Relaxed structures from a DFT study of a vacancy of O next to a vacancy of O in Sc2O3 (Ia-3)

They can include metastable forms and reference structures, such as a clean host or a free molecule. Learned potentials proposed many of the starting structures, and made any amorphous part.

A periodic cell (O94Sc64, charge +1, net moment 1 μB), relaxed in HSE06:
158
Lattice="0 9.8249 9.8249 -9.8249 -9.8249 0 0 -9.8249 9.8249" pbc="T T T"
O -1.514 -1.163 1.068
O -3.848 -3.391 1.163
O -6.076 -5.98 1.514
Sc -7.365 -7.365 2.454
Sc -4.569 -4.894 2.453
Sc -2.466 -2.444 2.457
Sc -0.352 -0.001 2.456
O -8.655 -8.758 3.394
O -6.08 -3.847 3.4
O -3.745 -1.064 3.4
O -5.973 -8.31 3.746
O -3.851 -6.419 3.748
O -8.308 -6.079 3.841
O -3.402 -3.739 3.847
O -1.07 -1.515 3.752
O -1.517 1.167 3.841
Sc -4.913 -2.456 4.566
Sc 0 2.457 4.557
Sc -7.368 -9.469 4.908
Sc -2.467 -5.242 4.939
Sc -7.371 -4.562 4.912
Sc -2.455 -0.349 4.912
Sc -4.914 -7.371 5.268
Sc 0 -2.445 5.275
O -8.309 -10.983 5.986
O -3.384 -8.654 5.968
O -6.43 -6.078 5.983
O -1.516 -3.736 5.991
O -3.395 1.167 5.983
O -8.755 -8.3 6.084
O -1.064 -6.429 6.084
O -5.983 -3.395 6.081
O -3.842 -1.516 6.081
O -1.071 3.389 6.084
O -8.659 -13.67 6.424
O -6.075 -8.749 6.431
O -3.748 -5.983 6.433
O -8.658 -3.858 6.443
O -1.168 -1.053 6.443
Sc -7.365 -12.283 7.367
Sc -9.463 -9.833 7.371
Sc -4.555 -9.827 7.367
Sc -7.35 -7.372 7.365
Sc -2.449 -7.368 7.372
Sc -5.251 -4.909 7.354
Sc -0.348 -4.914 7.376
Sc -2.453 -2.461 7.366
Sc -7.372 -2.45 7.366
Sc -4.575 -0.002 7.354
Sc -2.476 2.46 7.365
Sc -0.362 4.921 7.371
O -8.659 -15.806 8.311
O -6.077 -10.891 8.304
O -1.166 -8.755 8.311
O -3.744 -3.841 8.308
O -6.081 -1.07 8.309
O -8.659 -5.976 8.394
O -1.166 1.065 8.395
O -5.965 -6.416 8.649
O -3.86 1.504 8.65
O -8.753 -11.338 8.66
O -8.301 -8.653 8.739
O -3.847 -8.31 8.656
O -1.071 -3.389 8.665
O -8.755 -1.523 8.665
O -1.524 3.741 8.739
O -1.073 6.427 8.66
O -6.431 -13.571 8.75
O -3.394 -10.991 8.75
O -1.518 -6.076 8.763
O -6.419 -3.735 8.758
O -3.406 -1.177 8.758
Sc 0 2.457 9.381
Sc -4.913 -12.281 9.466
Sc 0 -7.368 9.478
Sc -4.913 -2.456 9.475
Sc -7.37 -15.089 9.825
Sc -7.368 -10.178 9.826
Sc -2.456 -9.472 9.824
Sc -7.307 -5.215 9.798
Sc -2.458 -4.558 9.827
Sc -7.367 -0.353 9.827
Sc -2.519 0.304 9.798
Sc -2.457 5.267 9.826
Sc -9.819 -12.276 10.178
Sc -4.916 -7.377 10.173
Sc -4.909 2.466 10.173
Sc -0.006 7.365 10.178
O -8.312 -13.573 10.893
O -6.428 -8.67 10.897
O -3.424 -6.075 10.894
O -8.333 -3.813 10.913
O -1.492 -1.099 10.913
O -6.402 1.164 10.894
O -3.397 3.759 10.897
O -8.753 -16.255 10.993
O -5.978 -11.345 10.988
O -1.072 -8.306 10.993
O -3.846 -3.391 10.992
O -5.98 -1.519 10.992
O -8.642 -10.909 11.347
O -3.749 -8.756 11.338
O -6.143 -5.998 11.341
O -1.168 -3.822 11.342
O -8.657 -1.089 11.342
O -3.683 1.087 11.341
O -1.184 5.997 11.346
Sc -9.474 -14.736 12.281
Sc -7.359 -12.292 12.282
Sc -5.256 -9.843 12.278
Sc -7.344 -7.437 12.32
Sc -2.46 -7.371 12.279
Sc -9.536 -4.862 12.333
Sc -4.571 -4.915 12.283
Sc -7.367 -2.459 12.282
Sc -2.459 -2.452 12.282
Sc -5.254 0.004 12.283
Sc -0.29 -0.049 12.333
Sc -2.481 2.525 12.319
O -1.17 -5.979 13.219
O -6.083 -3.846 13.217
O -3.742 -1.065 13.217
O -8.633 -8.797 13.271
O -1.192 3.886 13.272
O -8.756 -13.222 13.578
O -5.974 -8.318 13.573
O -3.852 -6.426 13.571
O -8.325 -6.087 13.591
O -8.761 -3.387 13.582
O -1.065 -1.524 13.581
O -1.5 1.176 13.592
O -6.424 -10.998 13.671
O -3.398 -3.747 13.661
O -6.427 -1.164 13.661
Sc -4.913 -2.456 14.382
Sc 0 2.457 14.372
Sc -2.457 -5.267 14.733
Sc -7.37 -4.565 14.731
Sc -2.456 -0.346 14.731
Sc -7.359 -9.494 14.764
Sc -4.912 -7.365 15.093
Sc 0 -2.466 15.1
O -8.309 -11 15.816
O -6.442 -6.082 15.793
O -1.516 -3.753 15.811
O -8.762 -8.307 15.908
O -5.986 -3.399 15.893
O -3.839 -1.512 15.893
O -1.167 -1.066 16.249
O -6.077 -8.753 16.258
O -3.751 -5.987 16.256
Sc -9.477 -9.822 17.2
Sc -7.376 -7.368 17.197
Sc -5.27 -4.91 17.192
Sc -2.46 -2.453 17.192
O -3.749 -3.845 18.129
O -5.979 -6.427 18.481
O -8.307 -8.661 18.588

A periodic cell (O94Sc64), relaxed in HSE06:
158
Lattice="0 9.8249 9.8249 -9.8249 -9.8249 0 0 -9.8249 9.8249" pbc="T T T"
O -1.516 -1.16 1.069
O -3.846 -3.39 1.163
O -6.079 -5.98 1.515
Sc -7.366 -7.367 2.456
Sc -4.563 -4.905 2.456
Sc -2.462 -2.449 2.455
Sc -0.354 0.001 2.456
O -8.658 -8.756 3.396
O -6.08 -3.846 3.397
O -3.746 -1.065 3.397
O -5.98 -8.307 3.747
O -3.854 -6.419 3.748
O -1.069 -1.515 3.75
O -8.308 -6.078 3.842
O -3.399 -3.74 3.844
O -1.518 1.167 3.842
Sc -4.913 -2.456 4.561
Sc 0 2.457 4.56
Sc -7.369 -9.468 4.914
Sc -2.465 -5.254 4.925
Sc -7.37 -4.56 4.913
Sc -2.456 -0.351 4.913
Sc -9.824 -12.275 5.27
Sc -4.913 -7.366 5.266
O -8.31 -10.984 5.986
O -3.389 -8.656 5.972
O -6.433 -6.076 5.984
O -1.517 -3.741 5.987
O -3.393 1.165 5.984
O -8.757 -8.302 6.083
O -1.067 -6.432 6.081
O -5.982 -3.394 6.077
O -3.843 -1.517 6.077
O -1.069 3.391 6.082
O -8.66 -13.671 6.426
O -6.077 -8.75 6.431
O -3.749 -5.983 6.434
O -8.657 -3.853 6.437
O -1.168 -1.058 6.437
Sc -7.368 -12.282 7.366
Sc -9.471 -9.823 7.378
Sc -4.558 -9.825 7.365
Sc -7.363 -7.367 7.377
Sc -2.453 -7.369 7.368
Sc -5.262 -4.91 7.365
Sc -0.353 -4.914 7.37
Sc -7.37 -2.454 7.369
Sc -2.456 -2.457 7.369
Sc -4.564 -0.002 7.365
Sc -2.462 2.456 7.377
Sc -0.355 4.912 7.377
O -8.66 -15.806 8.309
O -6.077 -10.894 8.304
O -1.165 -8.755 8.309
O -3.745 -3.846 8.308
O -6.081 -1.065 8.308
O -8.659 -5.98 8.37
O -1.166 1.069 8.371
O -8.756 -11.343 8.657
O -8.301 -8.659 8.741
O -3.845 -8.31 8.657
O -5.969 -6.421 8.654
O -1.071 -3.394 8.662
O -8.755 -1.517 8.662
O -3.856 1.51 8.655
O -1.524 3.748 8.741
O -1.07 6.432 8.657
O -6.431 -13.572 8.752
O -3.395 -10.99 8.752
O -1.518 -6.078 8.759
O -6.422 -3.733 8.752
O -3.404 -1.178 8.752
Sc -4.913 -12.281 9.468
Sc 0 -7.368 9.473
Sc -4.913 -2.456 9.472
Sc 0 2.457 9.45
Sc -7.369 -15.091 9.824
Sc -7.374 -10.177 9.825
Sc -2.457 -9.47 9.824
Sc -7.342 -5.24 9.823
Sc -2.459 -4.559 9.826
Sc -7.366 -0.352 9.826
Sc -2.484 0.328 9.823
Sc -2.452 5.266 9.825
Sc -4.92 -7.372 10.176
Sc 0 -2.453 10.178
Sc -4.906 2.461 10.176
Sc -0.001 7.368 10.178
O -8.31 -13.576 10.893
O -6.425 -8.67 10.892
O -3.411 -6.078 10.894
O -8.318 -3.767 10.904
O -1.508 -1.144 10.904
O -6.415 1.167 10.894
O -3.4 3.759 10.892
O -8.755 -16.256 10.991
O -5.98 -11.346 10.988
O -1.071 -8.304 10.991
O -3.847 -3.397 10.992
O -5.979 -1.514 10.991
O -8.647 -10.909 11.34
O -3.747 -8.756 11.34
O -6.114 -5.994 11.346
O -1.167 -3.839 11.342
O -8.659 -1.072 11.342
O -3.712 1.083 11.346
O -1.179 5.998 11.34
Sc -9.472 -14.737 12.281
Sc -7.363 -12.287 12.279
Sc -5.262 -9.831 12.28
Sc -7.375 -7.408 12.286
Sc -2.46 -7.369 12.28
Sc -9.515 -4.892 12.297
Sc -4.568 -4.916 12.283
Sc -7.372 -2.458 12.283
Sc -2.454 -2.453 12.283
Sc -5.258 0.005 12.283
Sc -0.311 -0.019 12.297
Sc -2.45 2.496 12.286
O -1.168 -5.981 13.221
O -6.08 -3.844 13.216
O -3.746 -1.067 13.216
O -8.64 -8.786 13.256
O -1.186 3.876 13.256
O -8.756 -13.222 13.575
O -5.971 -8.318 13.573
O -3.846 -6.429 13.572
O -8.321 -6.084 13.616
O -8.748 -3.382 13.582
O -1.078 -1.529 13.582
O -1.505 1.173 13.617
O -6.427 -10.997 13.669
O -3.4 -3.75 13.667
O -6.426 -1.161 13.667
Sc -4.913 -2.456 14.381
Sc -0.001 2.457 14.367
Sc -7.361 -9.482 14.749
Sc -2.457 -5.268 14.739
Sc -7.374 -4.562 14.725
Sc -2.453 -0.349 14.726
Sc -4.912 -7.37 15.091
Sc -0.002 -2.46 15.094
O -8.309 -10.995 15.811
O -6.437 -6.08 15.796
O -1.515 -3.752 15.811
O -8.759 -8.304 15.905
O -5.985 -3.398 15.896
O -3.84 -1.513 15.895
O -6.077 -8.753 16.259
O -3.749 -5.986 16.256
O -1.166 -1.065 16.251
Sc -9.473 -9.822 17.194
Sc -7.372 -7.367 17.193
Sc -5.268 -4.911 17.19
Sc -2.457 -2.455 17.191
O -3.748 -3.842 18.128
O -5.98 -6.427 18.482
O -8.307 -8.658 18.584

A periodic cell (O94Sc64, charge -1, net moment 1 μB), relaxed in HSE06:
158
Lattice="0 9.8249 9.8249 -9.8249 -9.8249 0 0 -9.8249 9.8249" pbc="T T T"
O -1.516 -1.148 1.069
O -3.844 -3.385 1.169
O -6.091 -5.979 1.517
Sc -7.365 -7.368 2.452
Sc -4.566 -4.906 2.457
Sc -2.468 -2.442 2.454
Sc -0.355 0.003 2.456
O -8.657 -8.757 3.389
O -6.08 -3.852 3.406
O -3.746 -1.06 3.406
O -5.979 -8.305 3.741
O -3.856 -6.405 3.75
O -8.307 -6.08 3.839
O -3.4 -3.732 3.849
O -1.067 -1.507 3.752
O -1.519 1.169 3.839
Sc -4.913 -2.456 4.565
Sc 0 2.457 4.552
Sc -7.367 -9.467 4.913
Sc -2.471 -5.252 4.925
Sc -7.37 -4.561 4.916
Sc -2.456 -0.35 4.916
Sc -9.82 -12.274 5.27
Sc -4.909 -7.362 5.26
O -8.308 -10.982 5.988
O -3.384 -8.654 5.97
O -6.427 -6.072 5.978
O -1.517 -3.739 5.991
O -3.398 1.161 5.978
O -8.758 -8.299 6.065
O -1.067 -6.433 6.09
O -5.983 -3.392 6.081
O -3.842 -1.519 6.081
O -1.068 3.387 6.065
O -8.662 -13.671 6.429
O -6.073 -8.75 6.419
O -3.75 -5.985 6.441
O -8.656 -3.855 6.439
O -1.17 -1.055 6.439
Sc -7.367 -12.274 7.374
Sc -9.466 -9.808 7.384
Sc -4.564 -9.828 7.365
Sc -7.375 -7.368 7.38
Sc -2.455 -7.37 7.367
Sc -5.265 -4.913 7.369
Sc -0.355 -4.912 7.37
Sc -7.373 -2.458 7.372
Sc -2.453 -2.453 7.372
Sc -4.56 0.001 7.369
Sc -2.451 2.457 7.38
Sc -0.36 4.896 7.384
O -8.662 -15.806 8.309
O -6.078 -10.895 8.304
O -1.164 -8.755 8.309
O -3.745 -3.846 8.308
O -6.08 -1.065 8.308
O -8.668 -5.99 8.38
O -1.158 1.077 8.38
O -8.765 -11.346 8.664
O -8.259 -8.678 8.686
O -3.845 -8.31 8.655
O -5.969 -6.42 8.652
O -1.073 -3.398 8.664
O -8.753 -1.513 8.664
O -3.856 1.508 8.652
O -1.566 3.766 8.686
O -1.062 6.435 8.664
O -6.432 -13.574 8.753
O -3.394 -10.988 8.753
O -1.52 -6.078 8.763
O -6.423 -3.734 8.754
O -3.403 -1.178 8.754
Sc -4.913 -12.281 9.473
Sc 0 -7.368 9.471
Sc -4.913 -2.456 9.473
Sc 0 2.457 9.538
Sc -7.369 -15.093 9.823
Sc -7.408 -10.15 9.844
Sc -2.458 -9.468 9.823
Sc -7.357 -5.246 9.828
Sc -2.461 -4.558 9.828
Sc -7.364 -0.353 9.828
Sc -2.469 0.335 9.828
Sc -2.417 5.238 9.844
Sc -4.923 -7.373 10.174
Sc 0 -2.457 10.184
Sc -4.903 2.462 10.174
Sc -0.001 7.37 10.184
O -8.31 -13.588 10.894
O -6.386 -8.681 10.888
O -3.411 -6.077 10.893
O -8.315 -3.758 10.903
O -1.51 -1.153 10.903
O -6.415 1.166 10.893
O -3.439 3.769 10.888
O -8.757 -16.261 10.989
O -5.982 -11.351 10.994
O -1.068 -8.3 10.99
O -3.849 -3.399 10.992
O -5.977 -1.512 10.992
O -3.735 -8.757 11.342
O -6.116 -6.001 11.343
O -1.168 -3.843 11.343
O -8.658 -1.068 11.343
O -3.71 1.089 11.343
O -8.648 -10.947 11.362
O -1.178 6.036 11.362
Sc -7.411 -7.431 12.25
Sc -2.414 2.518 12.249
Sc -9.471 -14.739 12.281
Sc -7.357 -12.294 12.279
Sc -5.259 -9.83 12.282
Sc -2.46 -7.368 12.277
Sc -9.538 -4.916 12.271
Sc -4.574 -4.92 12.28
Sc -7.378 -2.462 12.287
Sc -2.448 -2.449 12.287
Sc -5.251 0.009 12.28
Sc -0.287 0.005 12.272
O -1.169 -5.979 13.214
O -6.081 -3.845 13.215
O -3.745 -1.067 13.215
O -8.637 -8.797 13.283
O -1.188 3.886 13.283
O -8.758 -13.23 13.577
O -5.969 -8.332 13.575
O -3.847 -6.431 13.566
O -8.327 -6.09 13.608
O -8.745 -3.375 13.586
O -1.082 -1.537 13.586
O -1.498 1.178 13.609
O -6.426 -11.005 13.674
O -3.404 -3.752 13.667
O -6.422 -1.159 13.667
Sc -4.913 -2.456 14.383
Sc -0.001 2.457 14.371
Sc -2.459 -5.269 14.738
Sc -7.383 -4.567 14.717
Sc -2.444 -0.344 14.717
Sc -7.355 -9.484 14.75
Sc -4.916 -7.374 15.084
Sc -0.005 -2.462 15.094
O -8.308 -10.997 15.815
O -6.441 -6.082 15.795
O -1.518 -3.754 15.813
O -8.759 -8.303 15.915
O -5.987 -3.398 15.895
O -3.839 -1.513 15.895
O -3.753 -5.986 16.244
O -6.076 -8.751 16.266
O -1.164 -1.065 16.253
Sc -9.471 -9.824 17.194
Sc -7.371 -7.366 17.192
Sc -5.262 -4.909 17.19
Sc -2.459 -2.462 17.199
O -3.748 -3.841 18.129
O -5.981 -6.427 18.48
O -8.306 -8.658 18.587

A periodic cell (O94Sc64, charge +1, net moment 1 μB), relaxed in DD-r2SCAN (23.5% exact exchange):
158
Lattice="0 9.7988 9.7988 -9.7988 -9.7988 0 0 -9.7988 9.7988" pbc="T T T"
O -1.511 -1.161 1.064
O -3.838 -3.382 1.16
O -6.061 -5.964 1.51
Sc -7.346 -7.347 2.448
Sc -4.559 -4.882 2.446
Sc -0.349 -0.001 2.45
Sc -2.46 -2.438 2.45
O -8.632 -8.736 3.385
O -6.065 -3.838 3.391
O -3.735 -1.061 3.391
O -5.957 -8.288 3.736
O -3.841 -6.402 3.738
O -1.066 -1.512 3.742
O -8.286 -6.063 3.832
O -3.392 -3.729 3.837
O -1.514 1.164 3.832
Sc -0.001 2.45 4.547
Sc -4.9 -2.45 4.556
Sc -7.349 -9.447 4.895
Sc -2.461 -5.227 4.927
Sc -7.352 -4.553 4.899
Sc -2.449 -0.347 4.899
Sc -4.901 -7.351 5.252
Sc -0.001 -2.44 5.259
O -8.287 -10.955 5.969
O -3.374 -8.631 5.951
O -6.414 -6.063 5.966
O -1.512 -3.727 5.975
O -3.386 1.163 5.966
O -8.733 -8.278 6.068
O -1.061 -6.413 6.068
O -5.966 -3.386 6.065
O -3.833 -1.513 6.065
O -1.068 3.379 6.068
O -8.636 -13.635 6.407
O -6.059 -8.727 6.414
O -3.738 -5.967 6.417
O -8.634 -3.849 6.426
O -1.165 -1.05 6.426
Sc -7.346 -12.251 7.347
Sc -4.545 -9.801 7.347
Sc -7.331 -7.352 7.345
Sc -5.236 -4.896 7.336
Sc -2.447 -2.455 7.347
Sc -7.353 -2.444 7.347
Sc -4.564 -0.003 7.336
Sc -2.469 2.453 7.345
Sc -9.441 -9.806 7.351
Sc -2.444 -7.349 7.353
Sc -0.346 -4.901 7.356
Sc -0.359 4.907 7.351
O -8.636 -15.764 8.289
O -6.061 -10.862 8.281
O -1.164 -8.733 8.289
O -3.734 -3.832 8.286
O -6.065 -1.067 8.286
O -8.636 -5.96 8.369
O -1.164 1.061 8.37
O -8.73 -11.309 8.636
O -3.838 -8.288 8.633
O -5.95 -6.4 8.627
O -1.067 -3.38 8.642
O -8.733 -1.52 8.641
O -3.85 1.5 8.627
O -1.07 6.41 8.636
O -6.415 -13.535 8.728
O -3.385 -10.962 8.728
O -8.279 -8.63 8.717
O -1.514 -6.06 8.741
O -6.403 -3.725 8.735
O -3.397 -1.174 8.735
O -1.52 3.731 8.717
Sc -4.9 -12.249 9.442
Sc 0 2.45 9.361
Sc -0.001 -7.349 9.455
Sc -4.9 -2.45 9.452
Sc -7.35 -15.047 9.798
Sc -7.347 -10.15 9.799
Sc -2.45 -9.45 9.798
Sc -7.289 -5.201 9.773
Sc -2.452 -4.549 9.801
Sc -7.347 -0.35 9.801
Sc -2.511 0.301 9.773
Sc -2.452 5.251 9.799
Sc -9.793 -12.244 10.149
Sc -4.903 -7.358 10.144
Sc -4.897 2.459 10.144
Sc -0.006 7.345 10.148
O -8.289 -13.537 10.863
O -6.412 -8.647 10.867
O -3.414 -6.06 10.864
O -8.311 -3.801 10.883
O -1.489 -1.098 10.883
O -6.386 1.161 10.864
O -3.388 3.748 10.867
O -8.731 -16.212 10.964
O -5.962 -11.316 10.959
O -1.068 -8.284 10.964
O -3.837 -3.383 10.964
O -5.963 -1.516 10.964
O -8.619 -10.879 11.316
O -3.739 -8.734 11.309
O -6.125 -5.982 11.312
O -1.166 -3.814 11.312
O -8.634 -1.085 11.312
O -3.675 1.083 11.312
O -1.181 5.98 11.316
Sc -9.451 -14.697 12.249
Sc -7.34 -12.26 12.249
Sc -5.241 -9.817 12.245
Sc -2.454 -7.352 12.247
Sc -7.348 -2.453 12.25
Sc -2.452 -2.446 12.25
Sc -7.326 -7.417 12.286
Sc -9.511 -4.852 12.299
Sc -4.562 -4.903 12.25
Sc -5.238 0.004 12.25
Sc -0.288 -0.048 12.299
Sc -2.474 2.517 12.286
O -8.61 -8.775 13.237
O -1.168 -5.963 13.184
O -6.068 -3.837 13.181
O -3.732 -1.062 13.181
O -1.19 3.876 13.237
O -8.733 -13.186 13.541
O -5.958 -8.296 13.537
O -3.843 -6.41 13.534
O -8.739 -3.379 13.544
O -1.061 -1.521 13.544
O -6.407 -10.969 13.636
O -8.302 -6.072 13.556
O -3.389 -3.738 13.625
O -6.411 -1.162 13.625
O -1.497 1.173 13.557
Sc -4.9 -2.45 14.346
Sc -0.001 2.45 14.338
Sc -7.339 -9.471 14.725
Sc -2.451 -5.251 14.694
Sc -7.351 -4.556 14.691
Sc -2.449 -0.344 14.691
Sc -4.899 -7.347 15.05
Sc 0 -2.459 15.057
O -6.426 -6.067 15.75
O -8.287 -10.972 15.773
O -1.512 -3.743 15.767
O -8.739 -8.285 15.867
O -5.97 -3.39 15.851
O -3.83 -1.509 15.851
O -6.062 -8.731 16.216
O -3.741 -5.971 16.213
O -1.164 -1.063 16.206
Sc -5.255 -4.897 17.146
Sc -2.454 -2.447 17.145
Sc -9.454 -9.797 17.155
Sc -7.356 -7.349 17.152
O -3.739 -3.836 18.079
O -5.962 -6.411 18.431
O -8.285 -8.638 18.539

A periodic cell (O94Sc64), relaxed in DD-r2SCAN (23.5% exact exchange):
158
Lattice="0 9.7988 9.7988 -9.7988 -9.7988 0 0 -9.7988 9.7988" pbc="T T T"
O -1.513 -1.158 1.066
O -3.837 -3.381 1.161
O -6.063 -5.964 1.512
Sc -7.347 -7.348 2.45
Sc -4.553 -4.893 2.449
Sc -2.456 -2.443 2.449
Sc -0.351 0 2.45
O -8.635 -8.734 3.387
O -6.064 -3.837 3.389
O -3.736 -1.062 3.388
O -5.964 -8.285 3.737
O -3.844 -6.403 3.738
O -1.066 -1.512 3.739
O -8.286 -6.063 3.833
O -3.39 -3.73 3.835
O -1.514 1.164 3.833
Sc -0.001 2.45 4.55
Sc -4.9 -2.45 4.551
Sc -7.349 -9.446 4.901
Sc -2.459 -5.238 4.912
Sc -7.35 -4.55 4.901
Sc -2.45 -0.349 4.901
Sc -4.901 -7.346 5.25
Sc 0.001 -2.445 5.254
O -8.288 -10.956 5.969
O -3.38 -8.633 5.956
O -6.417 -6.061 5.968
O -1.513 -3.732 5.971
O -3.384 1.162 5.968
O -8.735 -8.28 6.067
O -1.064 -6.416 6.066
O -5.966 -3.385 6.062
O -3.834 -1.514 6.062
O -1.066 3.381 6.067
O -8.637 -13.636 6.41
O -6.061 -8.728 6.415
O -3.74 -5.967 6.418
O -8.634 -3.844 6.421
O -1.166 -1.055 6.421
Sc -7.349 -12.25 7.347
Sc -4.548 -9.799 7.346
Sc -2.448 -7.35 7.349
Sc -5.246 -4.897 7.346
Sc -4.554 -0.002 7.346
Sc -9.448 -9.797 7.358
Sc -7.345 -7.348 7.357
Sc -0.35 -4.901 7.351
Sc -2.45 -2.451 7.35
Sc -7.351 -2.448 7.35
Sc -2.455 2.448 7.358
Sc -0.352 4.898 7.358
O -8.637 -15.764 8.288
O -6.062 -10.865 8.281
O -1.163 -8.733 8.288
O -8.636 -5.964 8.346
O -3.735 -3.837 8.286
O -6.065 -1.062 8.286
O -1.164 1.065 8.346
O -8.734 -11.314 8.634
O -3.836 -8.288 8.634
O -5.954 -6.405 8.632
O -1.067 -3.386 8.639
O -8.733 -1.514 8.639
O -3.846 1.506 8.632
O -1.066 6.415 8.634
O -6.415 -13.536 8.73
O -3.385 -10.961 8.73
O -8.279 -8.637 8.719
O -1.515 -6.063 8.737
O -6.406 -3.724 8.73
O -3.394 -1.175 8.731
O -1.521 3.738 8.719
Sc -4.9 -12.249 9.445
Sc -4.9 -2.45 9.45
Sc 0 2.45 9.43
Sc -0.001 -7.349 9.451
Sc -7.349 -15.049 9.798
Sc -7.353 -10.149 9.799
Sc -2.451 -9.448 9.798
Sc -7.324 -5.225 9.798
Sc -2.453 -4.55 9.801
Sc -7.347 -0.349 9.801
Sc -2.476 0.326 9.798
Sc -2.446 5.25 9.799
Sc -4.907 -7.354 10.148
Sc 0 -2.448 10.15
Sc -4.893 2.455 10.148
Sc -0.001 7.348 10.15
O -8.288 -13.54 10.864
O -6.409 -8.648 10.863
O -3.401 -6.063 10.865
O -8.296 -3.756 10.875
O -1.504 -1.143 10.875
O -6.399 1.164 10.865
O -3.391 3.749 10.863
O -8.732 -16.214 10.963
O -5.963 -11.317 10.96
O -1.067 -8.283 10.963
O -3.838 -3.389 10.963
O -5.963 -1.51 10.963
O -8.624 -10.88 11.311
O -3.737 -8.734 11.311
O -6.097 -5.978 11.317
O -1.164 -3.83 11.313
O -8.636 -1.069 11.312
O -3.703 1.079 11.317
O -1.176 5.98 11.31
Sc -9.449 -14.699 12.249
Sc -7.344 -12.255 12.247
Sc -5.246 -9.805 12.248
Sc -2.453 -7.35 12.248
Sc -7.357 -7.388 12.254
Sc -9.49 -4.881 12.263
Sc -4.558 -4.904 12.25
Sc -7.352 -2.451 12.251
Sc -2.448 -2.448 12.251
Sc -5.242 0.005 12.25
Sc -0.309 -0.018 12.264
Sc -2.443 2.488 12.253
O -8.617 -8.764 13.222
O -1.165 -5.965 13.186
O -6.064 -3.835 13.181
O -3.736 -1.064 13.181
O -1.183 3.865 13.222
O -8.734 -13.187 13.538
O -5.955 -8.295 13.537
O -3.837 -6.413 13.536
O -8.726 -3.374 13.545
O -1.075 -1.526 13.545
O -6.41 -10.968 13.634
O -8.298 -6.069 13.583
O -3.39 -3.741 13.632
O -6.41 -1.159 13.632
O -1.502 1.17 13.583
Sc -4.9 -2.45 14.346
Sc -0.001 2.45 14.333
Sc -7.341 -9.46 14.711
Sc -2.45 -5.252 14.7
Sc -7.354 -4.553 14.687
Sc -2.446 -0.346 14.687
Sc -4.899 -7.351 15.049
Sc -0.002 -2.454 15.052
O -8.287 -10.967 15.769
O -6.42 -6.065 15.754
O -1.512 -3.742 15.768
O -8.736 -8.282 15.865
O -5.969 -3.389 15.854
O -3.831 -1.51 15.854
O -6.061 -8.731 16.217
O -3.739 -5.97 16.214
O -1.163 -1.062 16.209
Sc -9.45 -9.797 17.149
Sc -7.353 -7.348 17.148
Sc -5.252 -4.899 17.145
Sc -2.451 -2.448 17.145
O -3.738 -3.833 18.08
O -5.964 -6.411 18.433
O -8.285 -8.636 18.536
